Relaxed structures from a DFT study of cyclo[C(CHCH)CCCHCHCH] adsorbed on Mo(321)

They can include metastable forms and reference structures, such as a clean host or a free molecule. Learned potentials proposed many of the starting structures, and made any amorphous part.

A slab (C8H5Mo66), relaxed in rev-vdW-DF2 with the first 30 atoms held:
79
Lattice="9.9571 0 0 -1.9914 11.1768 0 0 0 25" pbc="T T F"
Mo 0 0 6
Mo 7.966 1.863 6
Mo 5.974 3.726 6
Mo 3.983 5.588 6
Mo 1.991 7.451 6
Mo 0 9.314 6
Mo 2.987 0.532 6.841
Mo 0.996 2.395 6.841
Mo 8.961 4.258 6.841
Mo 6.97 6.121 6.841
Mo 4.978 7.983 6.841
Mo 2.987 9.846 6.841
Mo 5.974 1.065 7.683
Mo 3.983 2.927 7.683
Mo 1.991 4.79 7.683
Mo 0 6.653 7.683
Mo 7.966 8.516 7.683
Mo 5.974 10.379 7.683
Mo 8.961 1.597 8.525
Mo 6.97 3.46 8.525
Mo 4.978 5.322 8.525
Mo 2.987 7.185 8.525
Mo 0.996 9.048 8.525
Mo -0.996 10.911 8.525
Mo 3.983 0.266 9.366
Mo 1.991 2.129 9.366
Mo 0 3.992 9.366
Mo 7.966 5.854 9.366
Mo 5.974 7.717 9.366
Mo 3.983 9.58 9.366
Mo 6.986 0.79 10.206
Mo 5 2.665 10.222
Mo 3.005 4.52 10.213
Mo 1.013 6.371 10.202
Mo -0.978 8.237 10.205
Mo 6.979 10.111 10.199
Mo 0.031 1.298 11.086
Mo 8.009 3.171 11.076
Mo 6.016 5.035 11.067
Mo 4.017 6.895 11.059
Mo 2.029 8.771 11.072
Mo 0.048 10.632 11.084
Mo 5.021 0.01 11.894
Mo 3.033 1.833 11.903
Mo 1.04 3.686 11.928
Mo -0.967 5.575 11.922
Mo 6.965 7.421 11.859
Mo 4.992 9.308 11.866
Mo 0.066 7.937 12.719
Mo 7.957 9.777 12.683
Mo 7.973 0.54 12.775
Mo 6.001 2.419 12.762
Mo 4.004 4.256 12.769
Mo 2.02 6.108 12.761
Mo 8.956 3.019 13.548
Mo 6.94 4.845 13.533
Mo 4.985 6.649 13.479
Mo 3.046 8.542 13.454
Mo 0.944 1.013 13.623
Mo 0.936 10.352 13.606
Mo 3.933 1.597 14.213
Mo 1.998 3.46 14.235
Mo 3.899 10.908 14.23
Mo 0.005 5.315 14.255
Mo 7.934 7.15 14.329
Mo 5.973 9.133 14.277
C 9.025 1.163 14.735
C -0.356 9.013 14.69
C -1.193 10.226 14.738
H 8.612 2.104 15.271
C 8.634 0.017 15.561
C 7.597 10.129 15.63
C -0.386 8.007 15.739
H 0.523 7.442 15.983
C 7.326 8.846 16.264
H 7.923 0.166 16.384
C 8.379 7.887 16.495
H 6.444 8.766 16.912
H 8.274 7.142 17.284

A slab (C8H5Mo66), relaxed in rev-vdW-DF2 with the first 30 atoms held:
79
Lattice="9.9571 0 0 -1.9914 11.1768 0 0 0 25" pbc="T T F"
Mo 0 0 6
Mo 7.966 1.863 6
Mo 5.974 3.726 6
Mo 3.983 5.588 6
Mo 1.991 7.451 6
Mo 0 9.314 6
Mo 2.987 0.532 6.841
Mo 0.996 2.395 6.841
Mo 8.961 4.258 6.841
Mo 6.97 6.121 6.841
Mo 4.978 7.983 6.841
Mo 2.987 9.846 6.841
Mo 5.974 1.065 7.683
Mo 3.983 2.927 7.683
Mo 1.991 4.79 7.683
Mo 0 6.653 7.683
Mo 7.966 8.516 7.683
Mo 5.974 10.379 7.683
Mo 8.961 1.597 8.525
Mo 6.97 3.46 8.525
Mo 4.978 5.322 8.525
Mo 2.987 7.185 8.525
Mo 0.996 9.048 8.525
Mo -0.996 10.911 8.525
Mo 3.983 0.266 9.366
Mo 1.991 2.129 9.366
Mo 0 3.992 9.366
Mo 7.966 5.854 9.366
Mo 5.974 7.717 9.366
Mo 3.983 9.58 9.366
Mo 6.98 0.795 10.205
Mo 5.005 2.653 10.188
Mo 3.016 4.529 10.212
Mo 1.01 6.379 10.212
Mo -0.983 8.236 10.209
Mo 6.988 10.11 10.229
Mo 0.026 1.322 11.078
Mo 8.012 3.173 11.089
Mo 6.018 5.022 11.071
Mo 4.026 6.892 11.065
Mo 2.023 8.757 11.069
Mo 0.047 10.626 11.061
Mo 3.037 1.866 11.85
Mo 1.058 3.708 11.898
Mo -0.956 5.552 11.931
Mo 6.987 7.403 11.93
Mo 4.988 9.299 11.914
Mo 3.007 11.162 11.912
Mo 6.017 2.409 12.733
Mo 3.991 4.27 12.741
Mo 8.018 9.822 12.723
Mo 7.969 0.482 12.801
Mo 1.99 6.145 12.774
Mo 0.008 7.983 12.77
Mo 0.947 1.021 13.518
Mo 4.902 6.667 13.507
Mo 2.971 8.503 13.509
Mo 0.992 10.387 13.486
Mo 9.012 2.98 13.629
Mo 6.899 4.851 13.648
Mo 3.867 1.615 14.229
Mo 2.047 3.466 14.196
Mo -0.002 5.337 14.237
Mo 7.899 7.173 14.233
Mo 5.957 9.111 14.243
Mo 3.911 10.96 14.28
C 7.328 11.005 14.572
C 7.104 1.563 14.694
C 5.829 2.246 14.938
C 9.458 1.114 15.313
H 7.53 10.121 15.279
C 8.284 1.968 15.434
C 5.912 3.541 15.611
H 4.989 4.057 15.881
C 8.354 3.299 15.958
C 7.134 4.077 16.038
H 0.198 1.165 16.166
H 9.193 3.576 16.603
H 7.131 4.987 16.642

A slab (C8H5Mo66), relaxed in rev-vdW-DF2 with the first 30 atoms held:
79
Lattice="9.9571 0 0 -1.9914 11.1768 0 0 0 25" pbc="T T F"
Mo 0 0 6
Mo 7.966 1.863 6
Mo 5.974 3.726 6
Mo 3.983 5.588 6
Mo 1.991 7.451 6
Mo 0 9.314 6
Mo 2.987 0.532 6.841
Mo 0.996 2.395 6.841
Mo 8.961 4.258 6.841
Mo 6.97 6.121 6.841
Mo 4.978 7.983 6.841
Mo 2.987 9.846 6.841
Mo 5.974 1.065 7.683
Mo 3.983 2.927 7.683
Mo 1.991 4.79 7.683
Mo 0 6.653 7.683
Mo 7.966 8.516 7.683
Mo 5.974 10.379 7.683
Mo 8.961 1.597 8.525
Mo 6.97 3.46 8.525
Mo 4.978 5.322 8.525
Mo 2.987 7.185 8.525
Mo 0.996 9.048 8.525
Mo -0.996 10.911 8.525
Mo 3.983 0.266 9.366
Mo 1.991 2.129 9.366
Mo 0 3.992 9.366
Mo 7.966 5.854 9.366
Mo 5.974 7.717 9.366
Mo 3.983 9.58 9.366
Mo 6.98 0.775 10.19
Mo 4.996 2.654 10.215
Mo 3.007 4.52 10.209
Mo 1.014 6.387 10.201
Mo -0.979 8.253 10.222
Mo 6.982 10.107 10.211
Mo 0.035 1.316 11.077
Mo 7.995 3.156 11.056
Mo 6.019 5.035 11.061
Mo 4.021 6.895 11.066
Mo 2.033 8.783 11.078
Mo 0.031 10.632 11.09
Mo 5.029 0.003 11.88
Mo 3.039 1.843 11.901
Mo 1.032 3.706 11.904
Mo -0.958 5.55 11.888
Mo 6.992 7.44 11.909
Mo 5.003 9.296 11.916
Mo 5.964 2.407 12.73
Mo 0.041 7.934 12.733
Mo 7.958 0.502 12.75
Mo 3.983 4.256 12.769
Mo 2.006 6.12 12.759
Mo 8.021 9.865 12.785
Mo 8.897 2.98 13.542
Mo 6.916 4.758 13.488
Mo 4.963 6.624 13.507
Mo 3.029 8.551 13.482
Mo 0.933 1.137 13.571
Mo 0.954 10.392 13.568
Mo 3.945 1.57 14.221
Mo 1.974 3.459 14.223
Mo -0.019 5.299 14.224
Mo 8.008 7.198 14.214
Mo 5.924 8.961 14.346
Mo 3.939 10.962 14.359
C -0.721 9.088 14.569
C 9.346 0.088 14.699
C 8.477 1.255 14.795
H 0.285 9.149 15.125
C 8.115 9.033 15.572
C 7.209 10.18 15.653
C 7.39 1.227 15.768
H 6.832 2.143 15.968
C 6.012 10.11 16.443
C 7.131 0.073 16.52
H 8.321 8.552 16.548
H 5.894 9.308 17.177
H 6.337 0.078 17.273

A slab (C8H5Mo66), relaxed in rev-vdW-DF2 with the first 30 atoms held:
79
Lattice="9.9571 0 0 -1.9914 11.1768 0 0 0 25" pbc="T T F"
Mo 0 0 6
Mo 7.966 1.863 6
Mo 5.974 3.726 6
Mo 3.983 5.588 6
Mo 1.991 7.451 6
Mo 0 9.314 6
Mo 2.987 0.532 6.841
Mo 0.996 2.395 6.841
Mo 8.961 4.258 6.841
Mo 6.97 6.121 6.841
Mo 4.978 7.983 6.841
Mo 2.987 9.846 6.841
Mo 5.974 1.065 7.683
Mo 3.983 2.927 7.683
Mo 1.991 4.79 7.683
Mo 0 6.653 7.683
Mo 7.966 8.516 7.683
Mo 5.974 10.379 7.683
Mo 8.961 1.597 8.525
Mo 6.97 3.46 8.525
Mo 4.978 5.322 8.525
Mo 2.987 7.185 8.525
Mo 0.996 9.048 8.525
Mo -0.996 10.911 8.525
Mo 3.983 0.266 9.366
Mo 1.991 2.129 9.366
Mo 0 3.992 9.366
Mo 7.966 5.854 9.366
Mo 5.974 7.717 9.366
Mo 3.983 9.58 9.366
Mo 6.988 0.79 10.217
Mo 4.999 2.651 10.205
Mo 3.012 4.513 10.203
Mo 1.005 6.389 10.196
Mo -0.966 8.249 10.214
Mo 6.993 10.111 10.217
Mo 4.019 6.915 11.044
Mo 0.038 1.31 11.075
Mo 8.014 3.169 11.069
Mo 6.018 5.047 11.068
Mo 2.029 8.752 11.057
Mo 0.043 10.616 11.077
Mo 3.01 1.829 11.916
Mo 1.026 3.703 11.91
Mo -0.961 5.589 11.905
Mo 7 7.451 11.878
Mo 5.016 9.286 11.91
Mo 3.016 11.134 11.91
Mo 4.05 4.216 12.729
Mo 2.033 6.102 12.659
Mo 7.975 0.538 12.773
Mo 5.994 2.37 12.763
Mo -0.001 7.986 12.811
Mo 7.97 9.864 12.778
Mo 0.953 1.09 13.504
Mo 8.978 2.925 13.517
Mo 7.016 4.769 13.476
Mo 0.986 10.428 13.518
Mo 5.001 6.611 13.584
Mo 2.913 8.529 13.632
Mo 3.944 1.563 14.234
Mo 7.818 7.208 14.238
Mo 5.94 9.063 14.232
Mo 3.958 10.922 14.223
Mo 2.05 3.546 14.272
Mo 0.04 5.386 14.285
C 3.412 5.177 14.74
C 2.152 5.942 14.864
C -0.14 7.413 15.055
C 1.089 8.112 15.394
C 2.263 7.277 15.473
C 4.56 5.528 15.55
H -0.975 7.977 15.628
H 5.273 4.763 15.87
C 3.528 7.757 15.925
C 4.667 6.87 16.013
H 1.035 9.016 16.018
H 3.565 8.686 16.501
H 5.494 7.146 16.671

A slab (C8H5Mo66), relaxed in rev-vdW-DF2 with the first 30 atoms held:
79
Lattice="9.9571 0 0 -1.9914 11.1768 0 0 0 25" pbc="T T F"
Mo 0 0 6
Mo 7.966 1.863 6
Mo 5.974 3.726 6
Mo 3.983 5.588 6
Mo 1.991 7.451 6
Mo 0 9.314 6
Mo 2.987 0.532 6.841
Mo 0.996 2.395 6.841
Mo 8.961 4.258 6.841
Mo 6.97 6.121 6.841
Mo 4.978 7.983 6.841
Mo 2.987 9.846 6.841
Mo 5.974 1.065 7.683
Mo 3.983 2.927 7.683
Mo 1.991 4.79 7.683
Mo 0 6.653 7.683
Mo 7.966 8.516 7.683
Mo 5.974 10.379 7.683
Mo 8.961 1.597 8.525
Mo 6.97 3.46 8.525
Mo 4.978 5.322 8.525
Mo 2.987 7.185 8.525
Mo 0.996 9.048 8.525
Mo -0.996 10.911 8.525
Mo 3.983 0.266 9.366
Mo 1.991 2.129 9.366
Mo 0 3.992 9.366
Mo 7.966 5.854 9.366
Mo 5.974 7.717 9.366
Mo 3.983 9.58 9.366
Mo 6.981 0.802 10.208
Mo 4.993 2.657 10.243
Mo 3.009 4.506 10.202
Mo 1.018 6.373 10.195
Mo -0.968 8.252 10.215
Mo 6.978 10.11 10.209
Mo 0.039 10.629 11.045
Mo 0.031 1.31 11.058
Mo 8.004 3.191 11.09
Mo 6.015 5.037 11.087
Mo 4.024 6.9 11.081
Mo 2.048 8.749 11.07
Mo 2.998 1.829 11.875
Mo 1.012 3.704 11.879
Mo -0.951 5.593 11.9
Mo 7.017 7.427 11.889
Mo 5.029 9.335 11.896
Mo 3.016 11.12 11.93
Mo 1.977 6.099 12.702
Mo -0.005 8.023 12.715
Mo 7.992 0.559 12.768
Mo 6.04 2.345 12.777
Mo 3.925 4.219 12.817
Mo 7.985 9.848 12.756
Mo 0.996 1.041 13.487
Mo 9.018 2.965 13.482
Mo 5.007 6.751 13.528
Mo 0.942 10.401 13.481
Mo 6.917 4.741 13.6
Mo 2.984 8.426 13.636
Mo 0.014 5.429 14.234
Mo 7.965 7.207 14.185
Mo 5.969 9.107 14.22
Mo 3.958 10.832 14.238
Mo 3.939 1.586 14.287
Mo 1.997 3.411 14.354
C 5.489 3.539 14.744
C 4.945 4.897 14.659
C 1.829 6.864 14.805
C 3.712 5.248 15.309
C 3.202 6.672 15.291
H 1.16 7.512 15.399
C 5.014 2.713 15.842
C 3.04 4.274 16.127
H 3.493 7.211 16.208
C 3.667 2.971 16.316
H 5.7 2.08 16.413
H 2.283 4.622 16.836
H 3.29 2.362 17.141
